Relaxed structures from a DFT study of interstitial N at the prismatic ⟨a⟩ edge dislocation in Ru (P63/mmc)

They can include metastable forms and reference structures, such as a clean host or a free molecule. Learned potentials proposed many of the starting structures, and made any amorphous part.

The defect in the dipole's cell (NRu648), relaxed in PBEsol with the first 426 atoms held:
649
Lattice="36.5623 0 0 1.2785 27.9945 0 0 0 8.4954" pbc="T T T"
Ru 19.19 1.385 0.001
Ru 33.139 1.44 0.001
Ru 16.396 1.511 0.001
Ru 13.59 1.647 0.001
Ru 35.95 1.571 0.001
Ru 2.203 1.706 0.001
Ru 5.069 1.844 0.001
Ru 10.767 1.772 0.001
Ru 7.897 1.909 0.001
Ru 20.654 3.629 0.001
Ru 23.401 3.554 0.001
Ru 28.887 3.576 0.001
Ru 17.89 3.741 0.001
Ru 31.65 3.666 0.001
Ru 34.426 3.784 0.001
Ru 0.657 3.914 0.001
Ru 15.121 3.865 0.001
Ru 12.313 3.998 0.001
Ru 3.474 4.056 0.001
Ru 9.509 4.143 0.001
Ru 6.395 4.243 0.001
Ru 22.066 5.915 0.001
Ru 24.777 5.869 0.001
Ru 27.488 5.876 0.001
Ru 30.207 5.932 0.001
Ru 19.352 6 0.001
Ru 32.933 6.026 0.001
Ru 16.627 6.112 0.001
Ru 35.669 6.143 0.001
Ru 13.882 6.231 0.001
Ru 1.887 6.271 0.001
Ru 4.671 6.44 0
Ru 8.126 6.424 0.002
Ru 11.076 6.373 0.001
Ru 23.445 8.224 0.001
Ru 26.122 8.202 0.002
Ru 28.802 8.229 0.001
Ru 20.774 8.295 0.001
Ru 31.477 8.304 0.001
Ru 18.115 8.397 0.001
Ru 34.137 8.417 0.001
Ru 15.479 8.521 0.001
Ru 36.764 8.554 0.001
Ru 2.775 8.739 0.001
Ru 12.884 8.674 0.001
Ru 5.314 8.927 0
Ru 10.343 8.872 0.001
Ru 7.816 8.973 0
Ru 24.787 10.545 0.002
Ru 22.142 10.601 0.001
Ru 19.509 10.702 0.001
Ru 32.725 10.705 0.001
Ru 16.89 10.828 0.001
Ru 35.343 10.842 0.001
Ru 1.378 11.002 0.001
Ru 14.286 10.968 0.001
Ru 11.699 11.111 0
Ru 3.963 11.15 0
Ru 9.12 11.232 0
Ru 6.54 11.268 0
Ru 18.256 13.143 0.001
Ru 15.657 13.281 0.001
Ru 36.562 13.297 0.001
Ru 2.6 13.446 0.001
Ru 13.059 13.422 0.001
Ru 10.453 13.534 0
Ru 5.211 13.555 0
Ru 7.834 13.588 0
Ru 17.01 15.596 0.001
Ru 1.245 15.732 0.001
Ru 14.404 15.726 0.001
Ru 3.868 15.844 0.001
Ru 11.784 15.834 0.001
Ru 6.508 15.903 0
Ru 9.151 15.898 0
Ru 15.769 18.034 0.001
Ru 2.503 18.141 0.001
Ru 13.133 18.141 0.001
Ru 5.159 18.216 0.001
Ru 7.822 18.243 0
Ru 10.483 18.217 0.001
Ru 14.523 20.439 0.001
Ru 3.776 20.514 0.001
Ru 11.845 20.524 0.001
Ru 6.469 20.566 0.001
Ru 9.158 20.57 0.001
Ru 15.982 22.708 0.001
Ru 2.343 22.786 0.001
Ru 13.249 22.813 0.001
Ru 5.077 22.868 0.001
Ru 7.804 22.904 0.001
Ru 10.526 22.884 0.001
Ru 17.467 24.945 0.001
Ru 37.432 25.022 0.001
Ru 3.651 25.136 0.001
Ru 14.694 25.067 0.001
Ru 6.417 25.216 0.001
Ru 9.171 25.229 0.001
Ru 11.925 25.176 0.001
Ru 16.175 27.292 0.001
Ru 2.173 27.36 0.001
Ru 13.38 27.418 0.001
Ru 4.981 27.483 0.001
Ru 10.567 27.534 0.001
Ru 7.786 27.562 0.001
Ru 17.763 0.703 2.125
Ru 14.957 0.839 2.125
Ru 34.579 0.771 2.125
Ru 0.827 0.902 2.125
Ru 3.659 1.037 2.125
Ru 12.157 0.965 2.125
Ru 6.496 1.134 2.125
Ru 9.307 1.102 2.125
Ru 22.014 2.82 2.125
Ru 19.245 2.928 2.125
Ru 30.288 2.863 2.125
Ru 16.472 3.05 2.125
Ru 33.07 2.978 2.125
Ru 35.86 3.106 2.125
Ru 2.108 3.243 2.125
Ru 13.678 3.187 2.125
Ru 10.872 3.315 2.124
Ru 4.968 3.399 2.125
Ru 7.934 3.515 2.124
Ru 23.413 5.112 2.125
Ru 26.134 5.093 2.125
Ru 28.861 5.13 2.125
Ru 20.689 5.183 2.125
Ru 31.595 5.213 2.125
Ru 17.957 5.288 2.125
Ru 34.339 5.323 2.125
Ru 0.541 5.446 2.125
Ru 15.217 5.404 2.125
Ru 12.43 5.527 2.125
Ru 3.346 5.568 2.125
Ru 6.318 5.638 2.125
Ru 9.603 5.611 2.124
Ru 24.779 7.427 2.125
Ru 27.469 7.432 2.125
Ru 22.092 7.472 2.125
Ru 30.161 7.484 2.125
Ru 19.414 7.556 2.125
Ru 32.845 7.577 2.125
Ru 16.748 7.666 2.125
Ru 35.508 7.695 2.125
Ru 1.57 7.84 2.125
Ru 14.112 7.795 2.125
Ru 4.108 8.04 2.125
Ru 6.596 8.019 2.122
Ru 11.534 7.96 2.124
Ru 9.025 8.075 2.125
Ru 23.453 9.779 2.125
Ru 26.115 9.755 2.125
Ru 28.778 9.782 2.125
Ru 20.803 9.855 2.125
Ru 31.433 9.858 2.125
Ru 18.169 9.961 2.125
Ru 34.069 9.974 2.125
Ru 15.552 10.085 2.125
Ru 36.681 10.11 2.125
Ru 12.957 10.219 2.124
Ru 2.706 10.267 2.124
Ru 5.28 10.43 2.124
Ru 10.38 10.374 2.124
Ru 7.823 10.495 2.124
Ru 19.533 12.269 2.125
Ru 16.926 12.399 2.125
Ru 35.298 12.409 2.125
Ru 14.328 12.541 2.125
Ru 1.331 12.571 2.125
Ru 3.927 12.704 2.124
Ru 11.735 12.678 2.124
Ru 6.529 12.803 2.124
Ru 9.135 12.777 2.124
Ru 18.28 14.714 2.125
Ru 15.679 14.852 2.125
Ru 36.534 14.86 2.125
Ru 2.579 14.997 2.124
Ru 13.073 14.981 2.124
Ru 5.198 15.096 2.124
Ru 7.83 15.126 2.124
Ru 10.457 15.081 2.124
Ru 17.046 17.167 2.125
Ru 1.212 17.295 2.125
Ru 14.427 17.294 2.125
Ru 3.847 17.399 2.124
Ru 11.796 17.395 2.124
Ru 6.497 17.454 2.124
Ru 9.149 17.451 2.124
Ru 15.822 19.598 2.125
Ru 2.46 19.695 2.125
Ru 13.163 19.7 2.124
Ru 5.136 19.769 2.124
Ru 7.815 19.795 2.124
Ru 10.493 19.772 2.124
Ru 14.585 21.995 2.125
Ru 3.73 22.066 2.125
Ru 6.45 22.121 2.124
Ru 9.16 22.127 2.124
Ru 11.872 22.081 2.124
Ru 2.289 24.333 2.125
Ru 16.049 24.255 2.125
Ru 5.052 24.422 2.124
Ru 10.537 24.442 2.125
Ru 13.284 24.367 2.125
Ru 7.796 24.463 2.124
Ru 17.544 26.485 2.125
Ru 14.748 26.611 2.125
Ru 37.363 26.559 2.125
Ru 3.606 26.682 2.125
Ru 11.949 26.733 2.125
Ru 6.4 26.777 2.125
Ru 9.174 26.795 2.124
Ru 19.19 1.385 4.249
Ru 33.139 1.44 4.249
Ru 16.396 1.511 4.249
Ru 13.59 1.647 4.249
Ru 35.95 1.571 4.249
Ru 2.203 1.706 4.249
Ru 5.069 1.844 4.248
Ru 10.767 1.772 4.249
Ru 7.897 1.909 4.248
Ru 20.654 3.629 4.249
Ru 23.401 3.554 4.249
Ru 28.887 3.576 4.249
Ru 17.89 3.741 4.249
Ru 31.65 3.666 4.249
Ru 34.426 3.784 4.249
Ru 0.657 3.914 4.249
Ru 15.121 3.864 4.249
Ru 12.313 3.998 4.249
Ru 3.474 4.056 4.248
Ru 9.509 4.143 4.249
Ru 6.395 4.243 4.249
Ru 22.066 5.915 4.249
Ru 24.777 5.869 4.249
Ru 27.488 5.876 4.249
Ru 30.207 5.932 4.249
Ru 19.352 6 4.249
Ru 32.933 6.026 4.249
Ru 16.627 6.112 4.249
Ru 35.669 6.143 4.249
Ru 13.882 6.231 4.248
Ru 1.887 6.271 4.248
Ru 4.671 6.439 4.248
Ru 8.126 6.424 4.25
Ru 11.076 6.373 4.249
Ru 23.445 8.224 4.249
Ru 26.122 8.202 4.249
Ru 28.802 8.229 4.249
Ru 20.774 8.295 4.249
Ru 31.477 8.304 4.249
Ru 18.115 8.397 4.249
Ru 34.137 8.417 4.249
Ru 15.479 8.521 4.249
Ru 36.764 8.554 4.249
Ru 2.775 8.739 4.248
Ru 12.884 8.674 4.248
Ru 5.314 8.927 4.248
Ru 10.343 8.872 4.249
Ru 7.816 8.973 4.247
Ru 24.787 10.545 4.249
Ru 22.142 10.601 4.249
Ru 19.509 10.702 4.249
Ru 32.725 10.705 4.249
Ru 16.89 10.828 4.249
Ru 35.343 10.842 4.249
Ru 1.378 11.002 4.248
Ru 14.286 10.968 4.249
Ru 11.699 11.111 4.248
Ru 3.963 11.15 4.248
Ru 9.12 11.232 4.248
Ru 6.54 11.268 4.248
Ru 18.256 13.143 4.249
Ru 15.657 13.281 4.249
Ru 36.562 13.297 4.249
Ru 2.6 13.446 4.248
Ru 13.059 13.422 4.248
Ru 10.453 13.534 4.248
Ru 5.211 13.555 4.248
Ru 7.834 13.588 4.248
Ru 17.01 15.596 4.249
Ru 1.245 15.732 4.248
Ru 14.404 15.726 4.248
Ru 3.868 15.844 4.248
Ru 11.784 15.834 4.248
Ru 6.508 15.903 4.248
Ru 9.151 15.898 4.248
Ru 15.769 18.034 4.249
Ru 2.503 18.141 4.248
Ru 13.133 18.141 4.248
Ru 5.159 18.216 4.248
Ru 7.822 18.243 4.248
Ru 10.483 18.217 4.248
Ru 14.523 20.439 4.248
Ru 3.776 20.514 4.248
Ru 11.845 20.524 4.248
Ru 6.469 20.566 4.248
Ru 9.158 20.57 4.248
Ru 15.982 22.708 4.249
Ru 2.343 22.786 4.249
Ru 13.249 22.813 4.248
Ru 5.077 22.868 4.248
Ru 7.804 22.904 4.248
Ru 10.526 22.884 4.248
Ru 17.467 24.945 4.249
Ru 37.432 25.022 4.249
Ru 3.651 25.136 4.249
Ru 14.694 25.067 4.249
Ru 6.417 25.216 4.248
Ru 9.171 25.229 4.248
Ru 11.925 25.176 4.248
Ru 16.175 27.292 4.249
Ru 2.173 27.36 4.249
Ru 13.38 27.418 4.249
Ru 4.981 27.483 4.249
Ru 10.567 27.534 4.248
Ru 7.786 27.562 4.248
Ru 17.763 0.703 6.373
Ru 14.957 0.839 6.372
Ru 34.579 0.771 6.373
Ru 0.827 0.902 6.372
Ru 3.659 1.037 6.372
Ru 12.157 0.965 6.373
Ru 6.496 1.134 6.372
Ru 9.307 1.102 6.372
Ru 22.014 2.82 6.373
Ru 19.245 2.928 6.373
Ru 30.288 2.863 6.373
Ru 16.472 3.05 6.373
Ru 33.07 2.978 6.373
Ru 35.86 3.106 6.372
Ru 2.108 3.243 6.372
Ru 13.678 3.187 6.373
Ru 10.872 3.315 6.372
Ru 4.968 3.399 6.372
Ru 7.934 3.515 6.372
Ru 23.413 5.112 6.373
Ru 26.134 5.093 6.373
Ru 28.861 5.13 6.373
Ru 20.689 5.183 6.373
Ru 31.595 5.213 6.373
Ru 17.957 5.288 6.373
Ru 34.339 5.323 6.372
Ru 0.541 5.446 6.372
Ru 15.217 5.404 6.373
Ru 12.43 5.527 6.373
Ru 3.346 5.568 6.373
Ru 6.318 5.638 6.373
Ru 9.602 5.611 6.372
Ru 24.779 7.427 6.373
Ru 27.469 7.432 6.373
Ru 22.092 7.472 6.373
Ru 30.161 7.484 6.373
Ru 19.414 7.556 6.373
Ru 32.845 7.577 6.372
Ru 16.748 7.666 6.373
Ru 35.508 7.695 6.373
Ru 1.57 7.84 6.373
Ru 14.112 7.795 6.372
Ru 4.108 8.04 6.372
Ru 6.596 8.019 6.37
Ru 11.534 7.96 6.372
Ru 9.025 8.075 6.372
Ru 23.453 9.779 6.373
Ru 26.115 9.755 6.373
Ru 28.778 9.782 6.373
Ru 20.803 9.855 6.373
Ru 31.433 9.858 6.373
Ru 18.169 9.961 6.373
Ru 34.069 9.974 6.373
Ru 15.552 10.085 6.372
Ru 36.681 10.11 6.372
Ru 12.957 10.219 6.372
Ru 2.706 10.267 6.372
Ru 5.28 10.43 6.371
Ru 10.38 10.374 6.372
Ru 7.823 10.495 6.371
Ru 19.533 12.269 6.373
Ru 16.926 12.399 6.372
Ru 35.298 12.409 6.372
Ru 14.328 12.541 6.372
Ru 1.331 12.571 6.372
Ru 3.927 12.704 6.372
Ru 11.735 12.678 6.372
Ru 6.529 12.803 6.371
Ru 9.135 12.777 6.371
Ru 18.28 14.714 6.372
Ru 15.679 14.852 6.372
Ru 36.534 14.86 6.372
Ru 2.579 14.997 6.372
Ru 13.073 14.981 6.372
Ru 5.198 15.096 6.371
Ru 7.83 15.126 6.372
Ru 10.457 15.081 6.371
Ru 17.046 17.167 6.372
Ru 1.212 17.295 6.372
Ru 14.427 17.294 6.372
Ru 3.847 17.399 6.372
Ru 11.796 17.395 6.372
Ru 6.497 17.454 6.372
Ru 9.149 17.451 6.372
Ru 15.822 19.598 6.372
Ru 2.46 19.695 6.372
Ru 13.163 19.7 6.372
Ru 5.136 19.769 6.372
Ru 7.815 19.795 6.372
Ru 10.493 19.772 6.372
Ru 14.585 21.995 6.372
Ru 3.73 22.066 6.372
Ru 6.45 22.121 6.372
Ru 9.16 22.127 6.372
Ru 11.872 22.081 6.372
Ru 2.289 24.333 6.372
Ru 16.049 24.255 6.372
Ru 5.052 24.422 6.372
Ru 10.537 24.442 6.372
Ru 13.284 24.367 6.372
Ru 7.796 24.463 6.372
Ru 17.544 26.485 6.372
Ru 14.748 26.611 6.372
Ru 37.363 26.559 6.372
Ru 3.606 26.682 6.372
Ru 11.949 26.733 6.372
Ru 6.4 26.777 6.372
Ru 9.174 26.795 6.372
Ru 21.981 1.27 0
Ru 30.336 1.316 -0.001
Ru 26.142 3.535 0
Ru 27.44 10.542 0.001
Ru 30.089 10.597 0.001
Ru 23.478 12.915 0.001
Ru 26.106 12.868 0.002
Ru 28.739 12.897 0.002
Ru 20.863 13.016 0.001
Ru 31.359 12.997 0.001
Ru 33.965 13.137 0.001
Ru 24.801 15.216 0.001
Ru 27.409 15.188 0.004
Ru 22.203 15.321 0.001
Ru 32.608 15.426 0.001
Ru 19.61 15.454 0.001
Ru 35.202 15.588 0.001
Ru 26.12 17.493 0.007
Ru 28.666 17.547 0.004
Ru 23.559 17.629 0.004
Ru 31.237 17.728 0.001
Ru 20.981 17.776 0.001
Ru 18.386 17.909 0.001
Ru 33.823 17.885 -0.001
Ru 36.432 18.024 0
Ru 22.404 20.039 0.004
Ru 32.381 20.15 0
Ru 19.825 20.202 0
Ru 17.189 20.328 0.001
Ru 34.997 20.304 -0.001
Ru 1.094 20.422 0.001
Ru 24.297 22.373 0.002
Ru 21.491 22.474 0
Ru 18.714 22.59 0.001
Ru 36.165 22.676 0.001
Ru 23.065 24.69 0
Ru 20.247 24.812 0
Ru 21.774 27.032 0
Ru 18.977 27.159 0.001
Ru 35.923 27.229 0
Ru 27.358 19.984 0.123
Ru 26.153 0.432 2.12
Ru 23.365 0.472 2.121
Ru 28.955 0.515 2.121
Ru 20.555 0.58 2.123
Ru 31.768 0.638 2.123
Ru 24.769 2.768 2.123
Ru 27.522 2.782 2.123
Ru 24.785 12.097 2.125
Ru 27.43 12.091 2.126
Ru 22.152 12.161 2.126
Ru 30.07 12.151 2.125
Ru 32.693 12.263 2.125
Ru 26.102 14.404 2.128
Ru 28.73 14.436 2.127
Ru 23.482 14.46 2.124
Ru 31.342 14.545 2.124
Ru 20.878 14.575 2.125
Ru 33.939 14.698 2.124
Ru 27.402 16.725 2.127
Ru 24.818 16.753 2.126
Ru 29.985 16.826 2.123
Ru 22.24 16.889 2.127
Ru 19.651 17.027 2.125
Ru 32.565 16.995 2.125
Ru 35.16 17.153 2.124
Ru 26.11 19 2.108
Ru 28.651 19.038 2.11
Ru 23.601 19.132 2.128
Ru 21.054 19.321 2.125
Ru 31.175 19.251 2.122
Ru 33.744 19.438 2.123
Ru 18.459 19.473 2.125
Ru 36.366 19.582 2.124
Ru 22.834 21.619 2.124
Ru 25.813 21.561 2.105
Ru 29.189 21.566 2.123
Ru 32.066 21.71 2.119
Ru 20.051 21.766 2.124
Ru 17.306 21.881 2.124
Ru 34.829 21.858 2.123
Ru 1.007 21.972 2.124
Ru 24.413 23.849 2.122
Ru 27.498 23.777 2.059
Ru 30.476 23.925 2.122
Ru 21.618 24.004 2.122
Ru 18.812 24.13 2.124
Ru 33.276 24.087 2.119
Ru 36.078 24.214 2.124
Ru 26.015 26.099 2.114
Ru 28.877 26.142 2.116
Ru 23.168 26.229 2.122
Ru 31.728 26.292 2.121
Ru 20.34 26.35 2.123
Ru 34.554 26.426 2.123
Ru 24.766 1.204 4.245
Ru 27.537 1.22 4.245
Ru 21.98 1.271 4.246
Ru 30.335 1.317 4.246
Ru 26.142 3.535 4.247
Ru 27.44 10.541 4.249
Ru 30.09 10.597 4.249
Ru 23.478 12.916 4.25
Ru 26.107 12.867 4.249
Ru 28.739 12.897 4.249
Ru 20.863 13.015 4.249
Ru 31.36 12.997 4.25
Ru 33.966 13.136 4.248
Ru 22.202 15.32 4.249
Ru 32.609 15.425 4.248
Ru 19.61 15.455 4.249
Ru 35.202 15.588 4.248
Ru 26.12 17.504 4.25
Ru 28.673 17.543 4.249
Ru 20.982 17.776 4.25
Ru 18.386 17.91 4.249
Ru 33.824 17.884 4.248
Ru 36.433 18.025 4.248
Ru 27.375 19.791 4.229
Ru 24.922 19.916 4.249
Ru 22.405 20.042 4.25
Ru 29.846 19.953 4.237
Ru 19.826 20.201 4.247
Ru 32.383 20.153 4.248
Ru 17.189 20.328 4.248
Ru 34.997 20.304 4.246
Ru 1.094 20.422 4.248
Ru 24.297 22.373 4.242
Ru 30.635 22.415 4.232
Ru 21.493 22.475 4.245
Ru 18.714 22.59 4.247
Ru 33.397 22.554 4.242
Ru 36.167 22.676 4.247
Ru 25.948 24.516 4.235
Ru 28.968 24.572 4.233
Ru 23.064 24.692 4.243
Ru 20.248 24.812 4.247
Ru 31.827 24.761 4.241
Ru 34.645 24.891 4.247
Ru 24.616 26.913 4.243
Ru 27.439 26.858 4.239
Ru 21.775 27.032 4.245
Ru 30.275 26.961 4.242
Ru 33.114 27.095 4.245
Ru 18.977 27.16 4.248
Ru 35.923 27.229 4.248
Ru 24.798 15.206 4.252
Ru 27.41 15.191 4.252
Ru 30.019 15.272 4.251
Ru 23.56 17.626 4.252
Ru 31.239 17.724 4.251
Ru 27.507 22.424 4.257
N 27.48 21.069 5.71
Ru 26.153 0.436 6.367
Ru 23.362 0.476 6.369
Ru 28.957 0.518 6.368
Ru 20.554 0.581 6.371
Ru 31.768 0.638 6.371
Ru 24.77 2.769 6.371
Ru 27.521 2.782 6.371
Ru 24.785 12.098 6.374
Ru 27.43 12.093 6.373
Ru 22.152 12.161 6.373
Ru 30.069 12.152 6.373
Ru 32.693 12.263 6.373
Ru 26.103 14.404 6.372
Ru 28.728 14.435 6.372
Ru 23.483 14.462 6.374
Ru 31.341 14.547 6.374
Ru 20.878 14.575 6.373
Ru 33.939 14.699 6.373
Ru 27.404 16.721 6.383
Ru 24.824 16.767 6.37
Ru 29.982 16.841 6.372
Ru 22.243 16.889 6.374
Ru 19.651 17.027 6.372
Ru 32.564 16.996 6.373
Ru 35.161 17.152 6.372
Ru 26.123 18.999 6.403
Ru 23.601 19.14 6.371
Ru 28.64 19.058 6.396
Ru 21.055 19.326 6.373
Ru 31.174 19.257 6.372
Ru 33.744 19.442 6.371
Ru 18.458 19.473 6.372
Ru 36.367 19.582 6.371
Ru 22.806 21.622 6.373
Ru 25.716 21.604 6.382
Ru 29.264 21.621 6.354
Ru 32.095 21.711 6.371
Ru 20.042 21.768 6.372
Ru 17.306 21.882 6.372
Ru 34.836 21.859 6.371
Ru 1.008 21.972 6.372
Ru 24.393 23.866 6.366
Ru 27.49 23.872 6.38
Ru 30.497 23.931 6.363
Ru 21.617 24.007 6.37
Ru 18.81 24.13 6.372
Ru 33.277 24.089 6.37
Ru 36.081 24.214 6.371
Ru 26.002 26.107 6.365
Ru 28.89 26.148 6.361
Ru 23.163 26.238 6.368
Ru 31.73 26.299 6.366
Ru 20.339 26.351 6.371
Ru 34.556 26.427 6.37
Ru 27.538 22.394 8.436
Ru 24.767 1.203 8.493
Ru 27.537 1.219 8.492
Ru 30.015 15.283 8.495
Ru 24.914 19.919 8.479
Ru 29.841 19.967 8.489
Ru 30.607 22.415 8.494
Ru 33.4 22.555 8.494
Ru 25.925 24.508 8.49
Ru 29.004 24.585 8.486
Ru 31.822 24.756 8.493
Ru 34.647 24.892 8.494
Ru 24.617 26.911 8.492
Ru 27.44 26.856 8.489
Ru 30.274 26.962 8.492
Ru 33.114 27.093 8.494

The defect in the perfect supercell (NRu256), relaxed in PBEsol with the first 40 atoms held:
257
Lattice="21.528 0 0 10.764 18.6438 0 0 0 8.4954" pbc="T T T"
Ru 10.762 1.553 0
Ru 10.762 6.214 0
Ru 6.726 8.544 0
Ru 14.799 8.544 0
Ru 18.835 10.874 0
Ru 21.526 10.874 0
Ru 24.217 10.874 0
Ru 20.181 13.205 0
Ru 22.872 13.205 0
Ru 21.526 15.535 0
Ru 10.766 3.108 2.124
Ru 9.42 5.439 2.124
Ru 12.111 5.439 2.124
Ru 8.075 7.769 2.124
Ru 10.766 7.769 2.124
Ru 13.457 7.769 2.124
Ru 17.493 10.1 2.124
Ru 25.566 10.1 2.124
Ru 21.53 12.43 2.124
Ru 21.53 17.091 2.124
Ru 10.762 1.553 4.248
Ru 10.762 6.214 4.248
Ru 6.726 8.544 4.248
Ru 14.799 8.544 4.248
Ru 18.835 10.874 4.248
Ru 21.526 10.874 4.248
Ru 24.217 10.874 4.248
Ru 20.181 13.205 4.248
Ru 22.872 13.205 4.248
Ru 21.526 15.535 4.248
Ru 10.766 3.108 6.372
Ru 9.42 5.439 6.372
Ru 12.111 5.439 6.372
Ru 8.075 7.769 6.372
Ru 10.766 7.769 6.372
Ru 13.457 7.769 6.372
Ru 17.493 10.1 6.372
Ru 25.566 10.1 6.372
Ru 21.53 12.43 6.372
Ru 21.53 17.091 6.372
Ru 5.391 1.551 0
Ru 13.447 1.554 0
Ru 16.135 1.552 0.001
Ru 4.039 3.892 0
Ru 6.729 3.885 0
Ru 9.418 3.884 0
Ru 12.106 3.884 0
Ru 14.795 3.885 0.001
Ru 17.485 3.893 0.002
Ru 8.072 6.214 0
Ru 13.452 6.214 0
Ru 16.141 6.218 0
Ru 18.829 6.223 0
Ru 24.223 6.224 -0.001
Ru 9.417 8.542 0
Ru 12.107 8.542 0
Ru 20.18 8.547 0
Ru 22.872 8.547 -0.001
Ru 8.07 10.869 0
Ru 10.762 10.87 0
Ru 13.456 10.869 -0.001
Ru 26.907 10.873 0
Ru 9.412 13.197 0.001
Ru 12.114 13.196 0.001
Ru 14.805 13.195 -0.001
Ru 17.492 13.203 -0.001
Ru 25.561 13.203 0
Ru 28.248 13.194 0.001
Ru 18.838 15.534 -0.001
Ru 24.215 15.534 0
Ru 17.502 17.865 -0.001
Ru 22.87 17.866 0
Ru 25.551 17.866 0.001
N 0.002 0 1.063
Ru 4.04 0.783 2.124
Ru 6.742 0.777 2.123
Ru 9.422 0.778 2.124
Ru 12.11 0.778 2.125
Ru 14.791 0.779 2.124
Ru 17.492 0.785 2.126
Ru 2.699 3.106 2.124
Ru 5.392 3.112 2.124
Ru 8.078 3.109 2.123
Ru 13.454 3.11 2.124
Ru 16.14 3.113 2.125
Ru 18.834 3.108 2.126
Ru 21.529 3.158 2.143
Ru 4.045 5.449 2.123
Ru 6.731 5.44 2.123
Ru 14.8 5.441 2.124
Ru 17.488 5.449 2.124
Ru 20.179 5.448 2.122
Ru 22.881 5.447 2.122
Ru 5.385 7.771 2.124
Ru 16.147 7.771 2.125
Ru 18.837 7.775 2.124
Ru 21.53 7.773 2.123
Ru 24.223 7.775 2.124
Ru 6.729 10.098 2.125
Ru 9.42 10.097 2.124
Ru 12.112 10.097 2.124
Ru 14.803 10.098 2.125
Ru 20.185 10.101 2.124
Ru 22.875 10.101 2.124
Ru 8.07 12.419 2.124
Ru 10.767 12.421 2.125
Ru 13.464 12.42 2.123
Ru 16.152 12.426 2.124
Ru 18.841 12.43 2.124
Ru 24.22 12.43 2.124
Ru 26.908 12.426 2.125
Ru 9.426 14.756 2.126
Ru 12.109 14.757 2.126
Ru 14.808 14.751 2.121
Ru 17.497 14.759 2.123
Ru 20.186 14.759 2.124
Ru 22.874 14.76 2.124
Ru 25.564 14.759 2.123
Ru 28.254 14.751 2.123
Ru 13.5 17.065 2.143
Ru 16.159 17.091 2.122
Ru 18.846 17.09 2.124
Ru 24.216 17.09 2.125
Ru 26.902 17.092 2.123
Ru 29.562 17.067 2.145
Ru 1.444 0.833 2.153
Ru 20.089 0.833 2.158
Ru 10.766 16.98 2.158
Ru 5.39 1.554 4.247
Ru 8.076 1.554 4.248
Ru 13.448 1.554 4.249
Ru 16.135 1.554 4.248
Ru 4.041 3.89 4.247
Ru 6.73 3.885 4.247
Ru 9.418 3.884 4.248
Ru 12.106 3.884 4.248
Ru 14.795 3.886 4.248
Ru 17.484 3.89 4.248
Ru 22.879 3.897 4.25
Ru 5.383 6.217 4.248
Ru 8.072 6.214 4.248
Ru 13.452 6.214 4.248
Ru 16.14 6.217 4.248
Ru 18.832 6.22 4.247
Ru 21.526 6.219 4.248
Ru 24.221 6.22 4.246
Ru 9.417 8.542 4.248
Ru 12.107 8.542 4.248
Ru 17.489 8.546 4.248
Ru 20.18 8.547 4.247
Ru 22.872 8.547 4.247
Ru 25.564 8.546 4.248
Ru 8.07 10.869 4.249
Ru 10.763 10.869 4.248
Ru 13.454 10.869 4.248
Ru 16.145 10.873 4.248
Ru 26.907 10.873 4.248
Ru 9.414 13.196 4.248
Ru 12.112 13.196 4.248
Ru 14.803 13.199 4.246
Ru 17.492 13.203 4.247
Ru 25.561 13.203 4.247
Ru 28.25 13.199 4.247
Ru 16.15 15.532 4.247
Ru 18.838 15.534 4.247
Ru 24.215 15.534 4.247
Ru 26.903 15.532 4.247
Ru 14.815 17.864 4.249
Ru 17.497 17.865 4.246
Ru 20.183 17.866 4.248
Ru 22.87 17.866 4.248
Ru 25.556 17.866 4.247
Ru 2.707 1.562 4.269
Ru 18.817 1.564 4.27
Ru 21.528 1.565 4.263
Ru 20.175 3.897 4.252
Ru 10.763 15.514 4.27
Ru 13.463 15.523 4.251
Ru 29.591 15.523 4.25
Ru 12.12 17.861 4.262
Ru 28.239 17.865 4.25
Ru 30.935 17.86 4.264
Ru 21.53 3.131 6.348
Ru 13.477 17.08 6.348
Ru 29.587 17.081 6.35
Ru 1.359 0.784 6.353
Ru 4.054 0.779 6.368
Ru 6.737 0.778 6.372
Ru 9.422 0.778 6.371
Ru 12.11 0.778 6.372
Ru 14.796 0.778 6.373
Ru 17.479 0.779 6.369
Ru 20.174 0.783 6.355
Ru 2.702 3.121 6.368
Ru 5.39 3.111 6.371
Ru 8.078 3.109 6.372
Ru 13.454 3.109 6.372
Ru 16.143 3.112 6.372
Ru 18.83 3.121 6.367
Ru 4.042 5.445 6.372
Ru 6.732 5.441 6.372
Ru 14.8 5.44 6.372
Ru 17.489 5.445 6.372
Ru 20.181 5.448 6.371
Ru 22.88 5.448 6.371
Ru 5.385 7.771 6.371
Ru 16.147 7.771 6.371
Ru 18.838 7.774 6.371
Ru 21.529 7.774 6.371
Ru 24.223 7.774 6.37
Ru 6.729 10.098 6.372
Ru 9.42 10.097 6.372
Ru 12.112 10.097 6.372
Ru 14.803 10.098 6.371
Ru 20.185 10.101 6.371
Ru 22.875 10.101 6.371
Ru 8.072 12.424 6.373
Ru 10.767 12.424 6.371
Ru 13.46 12.424 6.372
Ru 16.152 12.427 6.371
Ru 18.841 12.43 6.371
Ru 24.22 12.43 6.372
Ru 26.909 12.427 6.371
Ru 9.415 14.747 6.368
Ru 12.119 14.747 6.367
Ru 14.809 14.753 6.37
Ru 17.498 14.758 6.371
Ru 20.186 14.76 6.371
Ru 22.875 14.76 6.372
Ru 25.563 14.758 6.372
Ru 28.252 14.754 6.372
Ru 10.766 17.079 6.354
Ru 16.158 17.09 6.37
Ru 18.845 17.09 6.37
Ru 24.217 17.09 6.371
Ru 26.903 17.09 6.372
Ru 2.731 1.576 8.473
Ru 8.077 1.554 8.494
Ru 18.795 1.578 8.475
Ru 21.528 1.663 8.46
Ru 20.185 3.888 8.492
Ru 22.868 3.888 8.492
Ru 5.384 6.217 8.494
Ru 21.526 6.223 8.494
Ru 17.489 8.546 8.495
Ru 25.563 8.546 8.494
Ru 16.145 10.873 8.494
Ru 10.765 15.487 8.474
Ru 13.46 15.536 8.492
Ru 16.153 15.531 8.494
Ru 26.901 15.531 8.494
Ru 29.595 15.538 8.494
Ru 12.205 17.811 8.459
Ru 30.851 17.811 8.464
Ru 14.802 17.859 8.492
Ru 20.183 17.865 8.494
Ru 28.254 17.86 8.494
